Relaxed structures from a DFT study of the etch step (*Ge)3GeH + CF2(g) → (*Ge)2GeH-CF2-*Ge (CF2 inserting into the Ge-Ge back bond) on Ge(111), with one H on each top Ge atom

They can include metastable forms, forms that only their symmetry keeps from distorting, and reference structures, such as a clean host or a free molecule. Many lattices were held, and may come from another functional. Learned potentials proposed many of the starting structures, and made any amorphous part.

A slab (1 C, 2 F, 54 Ge and 18 H atoms), relaxed in r2SCAN+rVV10 with the first 27 atoms held:
75
Lattice="11.9997 0 0 -5.9999 10.3921 0 0 0 25" pbc="T T F"
H 0 0 6
H 4 0 6
H 8 0 6
H -2 3.464 6
H 2 3.464 6
H 6 3.464 6
H -4 6.928 6
H 0 6.928 6
H 4 6.928 6
Ge 0 0 7.541
Ge 4 0 7.541
Ge 8 0 7.541
Ge -2 3.464 7.541
Ge 2 3.464 7.541
Ge 6 3.464 7.541
Ge -4 6.928 7.541
Ge 0 6.928 7.541
Ge 4 6.928 7.541
Ge 0 2.309 8.358
Ge 4 2.309 8.358
Ge 8 2.309 8.358
Ge -2 5.773 8.358
Ge 2 5.773 8.358
Ge 6 5.773 8.358
Ge -4 9.237 8.358
Ge 0 9.237 8.358
Ge 4 9.237 8.358
Ge 0.007 2.297 10.795
Ge 4.007 2.305 10.8
Ge 8.007 2.298 10.796
Ge -1.995 5.763 10.794
Ge 2.008 5.756 10.8
Ge 6.003 5.759 10.8
Ge -3.991 9.228 10.793
Ge 0.003 9.226 10.793
Ge 4.007 9.228 10.795
Ge 2.011 1.142 11.612
Ge 6.007 1.141 11.609
Ge 10.009 1.142 11.616
Ge 0.005 4.605 11.612
Ge 4.008 4.608 11.646
Ge 8.008 4.606 11.613
Ge -1.993 8.07 11.614
Ge 2.006 8.069 11.602
Ge 6.01 8.071 11.605
Ge 2.003 8.075 14.041
Ge 6.019 8.077 14.044
Ge 2.015 1.144 14.054
Ge 6.011 1.142 14.051
Ge 10.011 1.14 14.061
Ge 0.01 4.6 14.055
Ge 4.013 4.609 14.104
Ge 8.01 4.604 14.054
Ge -1.99 8.069 14.058
Ge -1.99 3.45 14.844
Ge -3.991 6.913 14.84
Ge 0.014 6.91 14.835
Ge 4.012 6.94 14.823
Ge -5.983 10.381 14.84
Ge -1.985 10.379 14.841
Ge 2.01 10.378 14.839
Ge 2.005 3.446 14.854
Ge 6.023 3.444 14.853
H 1.955 3.414 16.4
H 6.076 3.412 16.399
H -1.989 3.453 16.394
H 0.024 6.916 16.386
H 8.002 6.917 16.391
H 4.012 7.019 16.369
H -5.981 10.372 16.391
H -1.983 10.382 16.392
H 2.008 10.368 16.39
C 4.044 5.054 17.815
F 3.031 5.444 18.547
F 5.1 5.447 18.483

A slab (1 C, 2 F, 54 Ge and 18 H atoms), relaxed in r2SCAN+rVV10 with the first 27 atoms held:
75
Lattice="11.9997 0 0 -5.9999 10.3921 0 0 0 25" pbc="T T F"
H 0 0 6
H 4 0 6
H 8 0 6
H -2 3.464 6
H 2 3.464 6
H 6 3.464 6
H -4 6.928 6
H 0 6.928 6
H 4 6.928 6
Ge 0 0 7.541
Ge 4 0 7.541
Ge 8 0 7.541
Ge -2 3.464 7.541
Ge 2 3.464 7.541
Ge 6 3.464 7.541
Ge -4 6.928 7.541
Ge 0 6.928 7.541
Ge 4 6.928 7.541
Ge 0 2.309 8.358
Ge 4 2.309 8.358
Ge 8 2.309 8.358
Ge -2 5.773 8.358
Ge 2 5.773 8.358
Ge 6 5.773 8.358
Ge -4 9.237 8.358
Ge 0 9.237 8.358
Ge 4 9.237 8.358
Ge -0.003 2.312 10.792
Ge 8 2.314 10.792
Ge 4.001 2.36 10.809
Ge -2 5.762 10.799
Ge 2.004 5.769 10.813
Ge 5.997 5.777 10.814
Ge -3.986 9.234 10.782
Ge -0.012 9.229 10.782
Ge 4 9.25 10.791
Ge 2.012 1.156 11.562
Ge 5.99 1.151 11.559
Ge 9.998 1.161 11.622
Ge 0.003 4.615 11.63
Ge 7.997 4.617 11.63
Ge -1.999 8.064 11.619
Ge 2 8.086 11.585
Ge 6.005 8.094 11.59
Ge 4.003 4.669 11.745
Ge 2.024 1.108 13.975
Ge 5.979 1.099 13.971
Ge 1.942 8.129 14.009
Ge 6.063 8.135 14.014
Ge 10 1.142 14.065
Ge 0.021 4.582 14.075
Ge 7.979 4.578 14.076
Ge -1.999 8.018 14.063
Ge 4.005 4.422 14.246
Ge 0.055 0.025 14.798
Ge 7.949 0.019 14.793
Ge 10.002 3.453 14.848
Ge -1.999 10.341 14.803
Ge 1.953 3.322 14.869
Ge 6.052 3.31 14.867
Ge 0.024 6.892 14.86
Ge 7.98 6.888 14.861
Ge 4.001 7.67 15.142
C 4.026 5.821 15.74
H 0.097 0.008 16.346
H 7.909 -0.001 16.341
H 4.007 0.007 16.351
H 1.865 3.179 16.404
H 6.145 3.162 16.401
H 10.006 3.446 16.398
H 0.041 6.927 16.406
H 7.976 6.925 16.407
H 4 8.539 16.418
F 5.149 5.598 16.521
F 2.956 5.572 16.58

A slab (1 C, 2 F, 54 Ge and 18 H atoms), relaxed in r2SCAN+rVV10 with the first 27 atoms held:
75
Lattice="11.9997 0 0 -5.9999 10.3921 0 0 0 25" pbc="T T F"
H 0 0 6
H 4 0 6
H 8 0 6
H -2 3.464 6
H 2 3.464 6
H 6 3.464 6
H -4 6.928 6
H 0 6.928 6
H 4 6.928 6
Ge 0 0 7.541
Ge 4 0 7.541
Ge 8 0 7.541
Ge -2 3.464 7.541
Ge 2 3.464 7.541
Ge 6 3.464 7.541
Ge -4 6.928 7.541
Ge 0 6.928 7.541
Ge 4 6.928 7.541
Ge 0 2.309 8.358
Ge 4 2.309 8.358
Ge 8 2.309 8.358
Ge -2 5.773 8.358
Ge 2 5.773 8.358
Ge 6 5.773 8.358
Ge -4 9.237 8.358
Ge 0 9.237 8.358
Ge 4 9.237 8.358
Ge -0.008 2.301 10.796
Ge 3.998 2.303 10.797
Ge 7.995 2.297 10.797
Ge -2.005 5.761 10.798
Ge 1.995 5.761 10.801
Ge 5.991 5.759 10.798
Ge -4.005 9.223 10.785
Ge -0.002 9.225 10.798
Ge 3.994 9.224 10.797
Ge 1.996 1.139 11.59
Ge 5.996 1.141 11.616
Ge 9.995 1.14 11.615
Ge -0.003 4.608 11.627
Ge 3.993 4.608 11.636
Ge 7.995 4.605 11.616
Ge -2.006 8.072 11.605
Ge 1.997 8.068 11.625
Ge 6 8.07 11.605
Ge 1.99 1.133 14.023
Ge -2.009 8.069 14.042
Ge 5.999 8.069 14.038
Ge 5.988 1.139 14.061
Ge 9.991 1.137 14.059
Ge -0.009 4.616 14.078
Ge 3.997 4.616 14.088
Ge 7.991 4.603 14.061
Ge 1.997 8.065 14.072
Ge 1.993 3.433 14.824
Ge 9.992 3.446 14.844
Ge 7.994 6.916 14.834
Ge -2.017 10.376 14.829
Ge 1.991 10.376 14.847
Ge 5.998 10.374 14.828
Ge 5.994 3.446 14.852
Ge -0.015 6.929 14.851
Ge 4.011 6.932 14.854
H 1.99 3.302 16.374
H 6.007 3.442 16.403
H 9.993 3.443 16.395
H 7.994 6.925 16.384
H -0.08 6.974 16.395
H 4.092 6.994 16.389
H -5.98 10.374 16.378
H -2.029 10.377 16.38
H 1.997 10.38 16.398
C 2.074 5.349 17.492
F 3.131 5.009 18.19
F 1.061 5.06 18.269

A slab (1 C, 2 F, 54 Ge and 18 H atoms), relaxed in r2SCAN+rVV10 with the first 27 atoms held:
75
Lattice="11.9997 0 0 -5.9999 10.3921 0 0 0 25" pbc="T T F"
H 0 0 6
H 4 0 6
H 8 0 6
H -2 3.464 6
H 2 3.464 6
H 6 3.464 6
H -4 6.928 6
H 0 6.928 6
H 4 6.928 6
Ge 0 0 7.541
Ge 4 0 7.541
Ge 8 0 7.541
Ge -2 3.464 7.541
Ge 2 3.464 7.541
Ge 6 3.464 7.541
Ge -4 6.928 7.541
Ge 0 6.928 7.541
Ge 4 6.928 7.541
Ge 0 2.309 8.358
Ge 4 2.309 8.358
Ge 8 2.309 8.358
Ge -2 5.773 8.358
Ge 2 5.773 8.358
Ge 6 5.773 8.358
Ge -4 9.237 8.358
Ge 0 9.237 8.358
Ge 4 9.237 8.358
Ge 0.004 2.308 10.794
Ge 4.002 2.307 10.794
Ge 8.003 2.309 10.795
Ge -1.998 5.773 10.796
Ge 2.001 5.778 10.8
Ge 6.002 5.772 10.794
Ge -3.997 9.237 10.794
Ge 0.007 9.233 10.801
Ge 3.996 9.234 10.8
Ge 2.004 1.153 11.617
Ge 6.004 1.153 11.609
Ge 10.005 1.153 11.61
Ge 0.004 4.616 11.611
Ge 4.002 4.616 11.607
Ge 8.003 4.617 11.616
Ge -1.996 8.082 11.614
Ge 6.003 8.082 11.608
Ge 2.003 8.081 11.652
Ge 4.009 4.609 14.046
Ge 6.014 8.083 14.047
Ge 2.005 1.153 14.06
Ge 6.004 1.151 14.05
Ge 10.004 1.153 14.051
Ge 0.005 4.619 14.053
Ge 8.005 4.616 14.06
Ge -1.992 8.08 14.056
Ge 2.006 8.082 14.11
Ge -1.991 3.46 14.839
Ge 2.008 3.466 14.839
Ge 6.007 3.458 14.84
Ge -3.992 6.925 14.841
Ge 4.026 6.915 14.828
Ge -5.996 10.388 14.839
Ge -1.992 10.388 14.841
Ge 8.006 0.011 14.852
Ge -0.002 6.919 14.858
H 8.006 0.072 16.398
H -1.987 3.456 16.39
H 2.016 3.471 16.39
H 6.001 3.457 16.39
H -3.996 6.929 16.391
H -0.051 6.887 16.404
H 4.09 6.874 16.374
H -1.985 10.388 16.392
H 6.001 10.379 16.39
C 2.416 7.891 17.832
F 3.293 8.636 18.457
F 2.289 6.829 18.588

A slab (1 C, 2 F, 54 Ge and 18 H atoms), relaxed in r2SCAN+rVV10 with the first 27 atoms held:
75
Lattice="11.9997 0 0 -5.9999 10.3921 0 0 0 25" pbc="T T F"
H 0 0 6
H 4 0 6
H 8 0 6
H -2 3.464 6
H 2 3.464 6
H 6 3.464 6
H -4 6.928 6
H 0 6.928 6
H 4 6.928 6
Ge 0 0 7.541
Ge 4 0 7.541
Ge 8 0 7.541
Ge -2 3.464 7.541
Ge 2 3.464 7.541
Ge 6 3.464 7.541
Ge -4 6.928 7.541
Ge 0 6.928 7.541
Ge 4 6.928 7.541
Ge 0 2.309 8.358
Ge 4 2.309 8.358
Ge 8 2.309 8.358
Ge -2 5.773 8.358
Ge 2 5.773 8.358
Ge 6 5.773 8.358
Ge -4 9.237 8.358
Ge 0 9.237 8.358
Ge 4 9.237 8.358
Ge 0.003 2.309 10.796
Ge 4.002 2.315 10.8
Ge 8.002 2.309 10.796
Ge -1.998 5.775 10.794
Ge 2.007 5.769 10.8
Ge 5.997 5.769 10.8
Ge -3.996 9.238 10.794
Ge 0 9.238 10.794
Ge 4.001 9.238 10.795
Ge 2.005 1.153 11.611
Ge 6.003 1.154 11.612
Ge 10.004 1.154 11.616
Ge 0.003 4.619 11.61
Ge 8.004 4.619 11.61
Ge -1.997 8.082 11.616
Ge 2.001 8.081 11.607
Ge 6.005 8.082 11.606
Ge 4.004 4.618 11.652
Ge 2 8.084 14.046
Ge 6.014 8.085 14.045
Ge 2.006 1.154 14.052
Ge 6.006 1.152 14.053
Ge 10.006 1.152 14.059
Ge 0.005 4.616 14.051
Ge 4.008 4.613 14.11
Ge 8.006 4.614 14.052
Ge -1.994 8.082 14.06
Ge 4.007 0 14.842
Ge -1.991 3.462 14.841
Ge -3.993 6.922 14.84
Ge 0.009 6.923 14.84
Ge 4.01 6.945 14.824
Ge -5.99 10.388 14.839
Ge 2.007 10.387 14.84
Ge 1.995 3.456 14.854
Ge 6.021 3.453 14.855
H 4.008 0.002 16.393
H 1.941 3.421 16.4
H 6.078 3.42 16.4
H -1.99 3.465 16.391
H 0.019 6.923 16.39
H 7.998 6.923 16.391
H 4.012 7.025 16.37
H -5.987 10.38 16.389
H 2.006 10.379 16.39
C 3.997 5.046 17.772
F 2.962 5.446 18.466
F 5.033 5.437 18.472

A slab (1 C, 2 F, 54 Ge and 18 H atoms), relaxed in r2SCAN+rVV10 with the first 27 atoms held:
75
Lattice="11.9997 0 0 -5.9999 10.3921 0 0 0 25" pbc="T T F"
H 0 0 6
H 4 0 6
H 8 0 6
H -2 3.464 6
H 2 3.464 6
H 6 3.464 6
H -4 6.928 6
H 0 6.928 6
H 4 6.928 6
Ge 0 0 7.541
Ge 4 0 7.541
Ge 8 0 7.541
Ge -2 3.464 7.541
Ge 2 3.464 7.541
Ge 6 3.464 7.541
Ge -4 6.928 7.541
Ge 0 6.928 7.541
Ge 4 6.928 7.541
Ge 0 2.309 8.358
Ge 4 2.309 8.358
Ge 8 2.309 8.358
Ge -2 5.773 8.358
Ge 2 5.773 8.358
Ge 6 5.773 8.358
Ge -4 9.237 8.358
Ge 0 9.237 8.358
Ge 4 9.237 8.358
Ge 0.005 2.311 10.791
Ge 8.002 2.304 10.79
Ge 4.006 2.367 10.812
Ge -2.001 5.756 10.799
Ge 2.009 5.775 10.813
Ge 6.003 5.773 10.813
Ge -3.979 9.232 10.782
Ge -0.008 9.226 10.783
Ge 4.005 9.246 10.791
Ge 5.992 1.148 11.56
Ge 2.021 1.156 11.561
Ge 10.006 1.157 11.615
Ge 0.01 4.616 11.625
Ge 7.998 4.607 11.626
Ge -1.993 8.059 11.619
Ge 2.005 8.089 11.595
Ge 6.011 8.089 11.587
Ge 4.006 4.675 11.753
Ge 2.034 1.104 13.973
Ge 5.982 1.095 13.972
Ge 1.945 8.124 14.021
Ge 6.064 8.129 14.01
Ge 10.004 1.136 14.057
Ge 0.019 4.578 14.069
Ge 7.981 4.57 14.07
Ge -1.997 8.014 14.064
Ge 4.005 4.419 14.257
Ge 0.06 0.022 14.787
Ge 7.955 0.017 14.792
Ge 10.004 3.447 14.847
Ge -1.994 10.336 14.812
Ge 1.949 3.317 14.869
Ge 6.056 3.305 14.871
Ge 0.022 6.884 14.864
Ge 7.981 6.882 14.859
Ge 4.007 7.666 15.152
C 4.02 5.817 15.752
H 0.099 0.013 16.335
H 7.912 0.01 16.341
H 4.01 0.001 16.36
H 1.844 3.174 16.403
H 6.159 3.16 16.405
H 10.008 3.436 16.396
H 0.035 6.916 16.409
H 7.98 6.916 16.405
H 4.011 8.538 16.425
F 5.13 5.587 16.548
F 2.936 5.576 16.577

A slab (1 C, 2 F, 54 Ge and 18 H atoms), relaxed in r2SCAN+rVV10 with the first 27 atoms held:
75
Lattice="11.9997 0 0 -5.9999 10.3921 0 0 0 25" pbc="T T F"
H 0 0 6
H 4 0 6
H 8 0 6
H -2 3.464 6
H 2 3.464 6
H 6 3.464 6
H -4 6.928 6
H 0 6.928 6
H 4 6.928 6
Ge 0 0 7.541
Ge 4 0 7.541
Ge 8 0 7.541
Ge -2 3.464 7.541
Ge 2 3.464 7.541
Ge 6 3.464 7.541
Ge -4 6.928 7.541
Ge 0 6.928 7.541
Ge 4 6.928 7.541
Ge 0 2.309 8.358
Ge 4 2.309 8.358
Ge 8 2.309 8.358
Ge -2 5.773 8.358
Ge 2 5.773 8.358
Ge 6 5.773 8.358
Ge -4 9.237 8.358
Ge 0 9.237 8.358
Ge 4 9.237 8.358
Ge -0.003 2.311 10.792
Ge 4.013 2.3 10.783
Ge 8.013 2.316 10.799
Ge -2.001 5.774 10.792
Ge 1.99 5.768 10.792
Ge 5.999 5.775 10.815
Ge -4.044 9.211 10.809
Ge 4.007 9.234 10.815
Ge 0.004 9.251 10.783
Ge 2.008 1.145 11.56
Ge 6.018 1.163 11.618
Ge 10.007 1.152 11.63
Ge -0.005 4.616 11.621
Ge 3.995 4.611 11.59
Ge 8.004 4.623 11.632
Ge -2.001 8.095 11.562
Ge 1.997 8.079 11.591
Ge 5.959 8.053 11.749
Ge 2.053 1.158 13.973
Ge 3.987 4.54 14.015
Ge -1.966 8.126 13.976
Ge 1.928 8.107 14.015
Ge 6.052 1.185 14.063
Ge 10.04 1.153 14.076
Ge 0.01 4.623 14.066
Ge 8.024 4.653 14.078
Ge 6.172 8.176 14.251
Ge 4.041 0.023 14.807
Ge 2.006 3.405 14.797
Ge -0.046 6.959 14.797
Ge 0.101 0.113 14.869
Ge -1.991 3.465 14.854
Ge 6.022 3.499 14.861
Ge -3.843 6.953 14.874
Ge 2.039 10.389 14.86
Ge 3.358 6.556 15.149
C 4.963 7.475 15.746
H 2.041 3.375 16.345
H -0.048 7.002 16.345
H 0.184 0.265 16.404
H -1.982 3.464 16.404
H 5.988 3.485 16.409
H 2.605 6.12 16.425
H -3.669 6.945 16.408
H -2.005 10.385 16.356
H 2.015 10.358 16.407
F 5.716 6.636 16.55
F 4.626 8.54 16.563
